Relaxed structures: Fmmm Cs2P3(111) on I-42d CuInSe2(101)

2 cells of Cs2P3(111) on 3 of CuInSe2(101), with [1-10] along [11-1]; the film is strained by +3.7% and −3.9% in the plane and +0.3% along its normal. The learned potential PET-MAD placed the film on the substrate, for up to three pairs of terminations. DFT then relaxed up to 6 Å on each side of the interface, with the rest of the substrate held and the rest of the film rigid, and the same atoms of each slab alone.

The interface (32 Cs, 30 Cu, 30 In, 48 P and 60 Se atoms), relaxed in r2SCAN+rVV10:
200
Lattice="-2.893 6.4874 0 -14.4651 -6.4874 0 0 0 64" pbc="T T F"
Se -13.08 -0.687 7.232
Se -7.294 -0.687 7.232
Se -4.401 5.8 7.232
Se -15.65 -3.128 8.4
Se -9.864 -3.128 8.4
Se -6.971 3.359 8.4
In -14.028 1.174 8.608
In -8.242 1.174 8.608
In -2.456 1.174 8.608
In -11.549 -1.331 9.175
In -5.763 -1.331 9.175
In -2.87 5.156 9.175
Se -13.145 -5.708 10.135
Se -10.252 0.78 10.135
Se -4.466 0.78 10.135
Cu -14.609 -3.773 10.457
Cu -8.823 -3.773 10.457
Cu -5.93 2.715 10.457
Se -13.173 -1.92 11.17
Se -7.387 -1.92 11.17
Se -4.494 4.567 11.17
Cu -14.447 0.029 11.799
Cu -8.661 0.029 11.799
Cu -2.875 0.029 11.799
Se -13.031 1.921 12.326
Se -7.245 1.921 12.326
Se -1.458 1.921 12.326
In -11.572 -2.544 13.121
In -5.786 -2.544 13.121
In -2.893 3.944 13.121
Se -15.737 -0.599 13.768
Se -9.951 -0.599 13.768
Se -4.165 -0.599 13.768
In -14.465 -5.142 14.416
In -11.572 1.345 14.416
In -5.786 1.345 14.416
Se -13.019 -3.12 15.22
Se -7.233 -3.12 15.22
Se -4.34 3.368 15.22
Cu -14.465 -1.253 15.71
Cu -8.679 -1.253 15.71
Cu -2.893 -1.253 15.71
Se -13.193 0.691 16.358
Se -7.407 0.691 16.358
Se -1.621 0.691 16.358
Cu -11.572 -3.852 17.005
Cu -8.679 2.635 17.005
Cu -2.893 2.635 17.005
Se -15.912 -1.986 17.496
Se -10.126 -1.986 17.496
Se -7.233 4.502 17.496
In -14.465 -6.451 18.3
In -11.572 0.037 18.3
In -5.786 0.037 18.3
Se -12.844 -4.506 18.947
Se -9.951 1.981 18.947
Se -4.165 1.981 18.947
In -14.465 -2.562 19.595
In -8.679 -2.562 19.595
In -5.786 3.926 19.595
Se -13.019 -0.54 20.398
Se -7.233 -0.54 20.398
Se -1.447 -0.54 20.398
Cu -11.572 -5.16 20.889
Cu -8.679 1.327 20.889
Cu -2.893 1.327 20.889
Se -10.3 -3.216 21.537
Se -7.407 3.271 21.537
Se -1.621 3.271 21.537
Cu -11.572 -1.272 22.184
Cu -5.786 -1.272 22.184
Cu -2.893 5.216 22.184
Se -15.912 0.595 22.675
Se -10.126 0.595 22.675
Se -4.34 0.595 22.675
In -14.465 -3.87 23.479
In -8.679 -3.87 23.479
In -5.786 2.617 23.479
Se -12.844 -1.926 24.126
Se -7.058 -1.926 24.126
Se -4.165 4.561 24.126
In -14.465 0.018 24.773
In -8.679 0.018 24.773
In -2.893 0.018 24.773
Se -10.126 -4.447 25.577
Se -7.233 2.041 25.577
Se -1.447 2.041 25.577
Cu -11.572 -2.58 26.068
Cu -5.786 -2.58 26.068
Cu -2.893 3.907 26.068
Se -16.086 -0.636 26.716
Se -10.3 -0.636 26.716
Se -4.514 -0.636 26.716
Cu -11.463 1.382 27.283
Cu -14.53 -5.239 27.393
Cu -5.777 1.32 27.376
Se -13.081 -3.349 27.746
Se -10.065 3.213 27.917
Se -4.328 3.189 27.875
In -8.648 -1.244 28.643
In -14.5 -1.377 28.655
In -5.856 5.137 28.723
Se -12.895 0.651 29.076
Se -1.369 0.634 29.319
Se -7.075 0.723 29.338
In -11.637 -3.923 29.81
In -8.718 2.641 30.127
In -2.998 2.605 30.064
Se -10.327 -1.754 30.625
Cu -16.85 0.147 30.598
Se -15.796 -1.979 30.85
Cu -11.358 0.578 30.773
Cu -5.31 0.35 30.86
Se -4.333 -1.829 30.962
Cu -8.848 -3.28 31.407
Se -12.829 -4.743 31.85
Se -4.426 2.12 32.122
Se -10.115 1.879 32.188
Cu -14.387 -3.047 32.423
Cu -6.379 3.383 32.929
Cs -1.022 -0.314 33.721
Cs -9.351 -0.854 34.406
Cs -5.217 -0.239 34.463
Cs -13.863 0.263 34.472
P -14.254 -3.363 34.613
P -7.696 2.553 34.607
P -12.231 -2.74 35.156
P -9.626 3.244 35.328
P -5.872 3.512 35.337
P -15.998 -2.423 35.44
P -6.799 -1.93 37.037
P -12.022 -1.606 36.988
P -5.998 4.908 36.997
P -15.741 -1.317 37.236
Cs -9.398 -4.172 37.8
P -5.018 -1.075 37.845
Cs -3.483 2.223 37.795
Cs -13.901 -4.432 37.866
P -13.789 -0.83 37.944
Cs -7.691 1.796 38.004
Cs -16.167 -1.393 40.675
Cs -7.488 -1.393 40.675
P -10.128 1.478 40.783
P -1.449 1.478 40.783
Cs -11.777 -1.723 40.87
Cs -5.991 4.765 40.87
P -12.054 2.011 41.571
P -3.375 2.011 41.571
P -14.128 -4.271 41.697
P -8.342 2.217 41.697
P -9.281 -3.102 43.223
P -3.495 3.385 43.223
P -14.252 -2.91 43.355
P -8.466 3.577 43.355
P -16.176 -2.376 44.147
P -7.497 -2.376 44.147
Cs -14.523 0.82 44.056
Cs -5.844 0.82 44.056
Cs -10.144 0.499 44.235
Cs -1.465 0.499 44.235
Cs -9.854 -2.822 46.922
Cs -4.068 3.665 46.922
P -12.494 0.048 47.03
P -3.815 0.048 47.03
Cs -14.144 -3.153 47.117
Cs -8.358 3.335 47.117
P -14.42 0.581 47.818
P -5.741 0.581 47.818
P -10.708 0.787 47.944
P -2.029 0.787 47.944
P -11.647 -4.532 49.469
P -5.861 1.955 49.469
P -10.832 2.148 49.602
P -2.153 2.148 49.602
Cs -16.89 -0.61 50.303
Cs -8.211 -0.61 50.303
P -9.863 -3.805 50.394
P -4.077 2.682 50.394
Cs -12.51 -0.931 50.482
Cs -3.831 -0.931 50.482
Cs -12.18 -4.301 53.158
P -14.843 -1.396 53.238
P -6.164 -1.396 53.238
Cs -6.394 2.187 53.158
Cs -10.655 1.847 53.313
Cs -1.976 1.847 53.313
P -16.756 -0.922 54.104
P -8.077 -0.922 54.104
P -13.053 -0.714 54.204
P -4.374 -0.714 54.204
P -13.953 -6.012 55.744
P -8.167 0.476 55.744
P -13.161 0.716 55.808
P -4.482 0.716 55.808
Cs -10.615 -1.99 56.503
Cs -4.829 4.497 56.503
P -12.169 -5.313 56.68
Cs -14.815 -2.444 56.713
Cs -6.136 -2.444 56.713
P -6.383 1.174 56.68

The strained slab of Fmmm Cs2P3(111) alone (32 Cs and 48 P atoms), relaxed in r2SCAN+rVV10:
80
Lattice="-2.893 6.4874 0 -14.4651 -6.4874 0 0 0 35.84" pbc="T T F"
P -13.591 -3.549 6.794
P -7.801 2.937 6.8
Cs -13.841 0.004 6.859
Cs -5.16 0.004 6.863
Cs -9.354 -0.423 7.009
Cs -3.57 6.067 6.999
P -15.5 -3.123 7.696
P -9.71 3.364 7.701
P -11.797 -2.899 7.786
P -6.006 3.591 7.787
P -15.613 -1.695 9.312
P -6.929 -1.7 9.32
P -11.891 -1.476 9.409
P -6.1 5.013 9.41
Cs -12.202 2.233 10.193
Cs -3.52 2.235 10.194
Cs -13.591 -4.568 10.32
P -13.815 -0.992 10.273
P -5.131 -0.989 10.274
Cs -7.794 1.922 10.325
Cs -16.153 -1.473 13.016
Cs -7.473 -1.473 13.016
P -10.114 1.397 13.124
P -1.435 1.397 13.124
Cs -11.763 -1.803 13.21
Cs -5.977 4.684 13.21
P -12.039 1.931 13.911
P -3.36 1.931 13.911
P -14.114 -4.351 14.038
P -8.328 2.136 14.038
P -9.267 -3.183 15.563
P -3.481 3.305 15.563
P -14.238 -2.991 15.695
P -8.452 3.497 15.695
Cs -14.509 0.739 16.397
Cs -5.83 0.739 16.397
P -16.162 -2.456 16.488
P -7.483 -2.456 16.488
Cs -10.129 0.419 16.575
Cs -1.45 0.419 16.575
Cs -9.84 -2.903 19.263
Cs -4.054 3.584 19.263
P -12.48 -0.032 19.37
P -3.801 -0.032 19.37
Cs -14.13 -3.233 19.457
Cs -8.343 3.254 19.457
P -14.406 0.501 20.158
P -5.727 0.501 20.158
P -10.694 0.706 20.284
P -2.015 0.706 20.284
P -11.633 -4.612 21.81
P -5.847 1.875 21.81
P -10.818 2.067 21.942
P -2.139 2.067 21.942
Cs -16.876 -0.691 22.643
Cs -8.197 -0.691 22.643
P -9.849 -3.886 22.734
P -4.063 2.602 22.734
Cs -12.496 -1.011 22.822
Cs -3.817 -1.011 22.822
Cs -12.166 -4.381 25.498
Cs -6.379 2.106 25.498
P -14.829 -1.476 25.578
P -6.15 -1.476 25.578
Cs -10.641 1.767 25.654
Cs -1.962 1.767 25.654
P -16.741 -1.002 26.444
P -8.062 -1.002 26.444
P -13.039 -0.794 26.544
P -4.36 -0.794 26.544
P -13.939 -6.092 28.084
P -8.153 0.395 28.084
P -13.147 0.636 28.149
P -4.468 0.636 28.149
Cs -10.601 -2.07 28.843
Cs -4.815 4.417 28.843
P -12.154 -5.394 29.021
P -6.368 1.094 29.021
Cs -14.801 -2.525 29.054
Cs -6.122 -2.525 29.054

The interface (32 Cs, 30 Cu, 30 In, 48 P and 60 Se atoms), relaxed in r2SCAN+rVV10:
200
Lattice="-2.893 6.4874 0 -14.4651 -6.4874 0 0 0 64" pbc="T T F"
Se -12.857 -4.429 7.143
Se -9.964 2.059 7.143
Se -4.178 2.059 7.143
Cu -14.464 -5.808 7.917
Cu -11.571 0.68 7.917
Cu -5.785 0.68 7.917
Cu -14.17 -3.112 8.512
Cu -8.384 -3.112 8.512
Cu -5.491 3.376 8.512
Se -13.161 -0.758 8.691
Se -7.375 -0.758 8.691
Se -4.482 5.729 8.691
In -11.69 -5.101 9.335
In -8.797 1.387 9.335
In -3.011 1.387 9.335
Se -15.82 -3.203 10.15
Se -10.034 -3.203 10.15
Se -7.141 3.284 10.15
In -11.594 -1.179 10.739
In -5.808 -1.179 10.739
In -2.915 5.309 10.739
Se -13.01 -5.686 11.541
Se -10.117 0.802 11.541
Se -4.331 0.802 11.541
Cu -14.465 -3.834 12.033
Cu -8.679 -3.834 12.033
Cu -5.786 2.654 12.033
Se -13.193 -1.889 12.681
Se -7.407 -1.889 12.681
Se -4.514 4.598 12.681
Cu -14.465 0.055 13.328
Cu -8.679 0.055 13.328
Cu -2.893 0.055 13.328
Se -13.019 1.922 13.819
Se -7.233 1.922 13.819
Se -1.447 1.921 13.819
In -11.572 -2.544 14.623
In -5.786 -2.544 14.623
In -2.893 3.944 14.623
Se -15.737 -0.599 15.27
Se -9.951 -0.599 15.27
Se -4.165 -0.599 15.27
In -14.465 -5.142 15.918
In -11.572 1.345 15.918
In -5.786 1.345 15.918
Se -13.019 -3.12 16.721
Se -7.233 -3.12 16.721
Se -4.34 3.368 16.721
Cu -14.465 -1.253 17.212
Cu -8.679 -1.253 17.212
Cu -2.893 -1.253 17.212
Se -13.193 0.691 17.86
Se -7.407 0.691 17.86
Se -1.621 0.691 17.86
Cu -11.572 -3.852 18.507
Cu -8.679 2.635 18.507
Cu -2.893 2.635 18.507
Se -15.912 -1.986 18.998
Se -10.126 -1.986 18.998
Se -7.233 4.502 18.998
In -14.465 -6.451 19.802
In -11.572 0.037 19.802
In -5.786 0.037 19.802
Se -12.844 -4.506 20.449
Se -9.951 1.981 20.449
Se -4.165 1.981 20.449
In -14.465 -2.562 21.096
In -8.679 -2.562 21.096
In -5.786 3.926 21.096
Se -13.019 -0.54 21.9
Se -7.233 -0.54 21.9
Se -1.447 -0.54 21.9
Cu -11.572 -5.16 22.391
Cu -8.679 1.327 22.391
Cu -2.893 1.327 22.391
Se -10.3 -3.216 23.038
Se -7.407 3.271 23.038
Se -1.621 3.271 23.038
Cu -11.572 -1.272 23.686
Cu -5.786 -1.272 23.686
Cu -2.893 5.216 23.686
Se -15.912 0.595 24.177
Se -10.126 0.595 24.177
Se -4.34 0.595 24.177
In -14.465 -3.87 24.98
In -8.679 -3.87 24.98
In -5.786 2.617 24.98
Se -12.844 -1.926 25.628
Se -7.058 -1.926 25.628
Se -4.165 4.561 25.628
In -14.465 0.018 26.275
In -8.679 0.018 26.275
In -2.893 0.018 26.275
Se -1.496 2.069 27.041
Se -10.072 -4.468 27.118
Se -7.278 2.05 27.083
Cu -11.508 -2.579 27.542
Cu -5.871 -2.605 27.672
Cu -2.953 3.922 27.665
Se -16.145 -0.551 28.158
Se -10.288 -0.609 28.22
Se -4.533 -0.648 28.217
Cu -14.643 -5.178 28.931
Cu -6 1.14 28.929
Cu -11.474 1.394 28.96
Se -13.203 -3.218 29.148
Se -4.548 3.071 29.274
Se -10.032 3.207 29.649
In -14.42 -1.025 30.073
In -2.903 -1.282 30.169
In -8.69 -1.24 30.203
In -2.14 2.836 30.202
In -11.365 -3.694 30.829
Se -12.77 0.748 30.922
Se -1.215 0.539 30.955
Se -7.131 0.648 30.988
Se -15.901 -1.91 31.929
In -8.57 2.683 31.936
Se -10.509 -1.69 32.041
Se -6.855 4.607 32.398
Cs -4.406 1.664 33.033
Cs -13.409 -0.595 34.384
Cs -8.275 -0.863 34.461
P -9.033 2.787 34.538
Cs -3.501 5.63 34.621
P -14.994 -3.827 34.731
P -10.824 1.739 35.16
P -7.066 2.274 35.316
P -13.031 -4.362 35.413
P -2.263 2.053 35.801
P -15.744 0.715 37.039
P -10.706 0.67 37.031
P -7.029 1.02 37.073
P -2.126 0.652 37.428
Cs -10.457 -3.131 37.702
Cs -6.052 -2.581 37.91
P -8.817 0.228 37.902
Cs -4.667 3.482 37.956
Cs -14.782 -2.731 38.102
P -0.144 0.155 38.137
Cs -15.136 0.61 40.752
Cs -6.457 0.61 40.752
P -12.496 -2.26 40.86
Cs -10.847 0.94 40.947
Cs -2.168 0.94 40.947
P -6.71 4.227 40.86
P -10.57 -2.793 41.648
P -4.784 3.694 41.648
P -14.282 -2.999 41.774
P -8.496 3.488 41.774
P -10.45 -4.168 43.299
P -4.664 2.32 43.299
P -14.158 -4.36 43.431
P -8.372 2.128 43.431
Cs -8.1 -1.602 44.133
Cs -2.314 4.885 44.133
P -12.234 -4.894 44.224
P -6.448 1.593 44.224
Cs -12.48 -1.282 44.311
Cs -3.801 -1.282 44.311
Cs -12.77 2.04 46.999
Cs -4.091 2.04 46.999
P -10.13 -0.83 47.107
P -4.344 5.657 47.107
Cs -14.266 -4.117 47.194
Cs -8.48 2.37 47.194
P -8.204 -1.364 47.894
P -2.418 5.124 47.894
P -11.915 -1.569 48.02
P -6.13 4.918 48.02
P -8.084 -2.738 49.546
P -2.298 3.75 49.546
P -11.792 -2.93 49.678
P -6.006 3.558 49.678
Cs -14.413 -0.172 50.38
Cs -5.734 -0.172 50.38
P -9.867 -3.464 50.47
P -4.081 3.023 50.47
Cs -10.114 0.148 50.558
Cs -1.435 0.148 50.558
Cs -7.551 -2.969 53.235
Cs -1.765 3.518 53.235
P -13.567 -5.874 53.315
P -7.781 0.614 53.315
Cs -11.969 -2.629 53.39
Cs -6.183 3.858 53.39
P -14.547 0.139 54.18
P -5.868 0.139 54.18
P -9.571 -0.068 54.28
P -0.892 -0.068 54.28
P -14.457 -1.258 55.821
P -5.778 -1.258 55.821
P -9.462 -1.498 55.885
P -3.676 4.989 55.885
Cs -12.009 1.208 56.58
Cs -3.33 1.208 56.58
Cs -13.595 -4.825 56.79
P -16.241 -1.956 56.757
P -7.562 -1.956 56.757
Cs -7.809 1.662 56.79
